LiZn4PBi2 (P4/mmm)

This crystal was derived from LiCu4PAs2 (P4/mmm; itself a randomly generated crystal) by replacing As by Bi, then replacing Cu by Zn.

Structure relaxed by PBEsol in the program VASP. Relaxed separately: the machine-learned potential PET-OMat-S.

Computing times, on virtual CPUs of a shared server
Method | k-points | One run
PBEsol (VASP) | 10×10×3 | 2.7 min on 2 CPUs
PET-OMat-S | n/a | under 1 s on 1 CPU
One run is the wall time to compute the 8-atom cell from scratch, at fixed geometry with those k-points, plus any analysis of its bands, orbitals and charges, which differs between methods.

The cell's proportions changed by 28% as it relaxed. A machine-learned potential finds that this structure, once disturbed, distorts and gains at least 84 meV per atom. The density of states is a broadened average over interpolated bands, and can be 20% or more from the value at the Fermi level itself. The formation energy's elemental references include orthorhombic P.

Tetragonal, P4/mmm (No. 123), with a = 4.272 Å, c = 11.613 Å
Li 1d (1/2, 1/2, 1/2)
P 1a (0, 0, 0)
Zn 4i (0, 1/2, 0.1208)
Bi 2h (1/2, 1/2, 0.2661)

At 0 K, PET-OMat-S finds it unstable, with imaginary vibration at the zone centre (down to 79i cm⁻¹). In PBEsol it is unstable against its elements.

Method | Formation energy (eV/atom) | Volume per atom (Å³) | Density of states at E_F (states/eV per atom)
PBEsol | 0.073 | 26.49 | 0.18
PET-OMat-S | 0.028 | 28.22 | n/a

It has no band gap in PBEsol, and the states at the Fermi level are mainly Bi p and Zn p. With 13×13×4 k-points in place of 10×10×3, PBEsol gives a density of states at E_F of 0.27 states/eV per atom.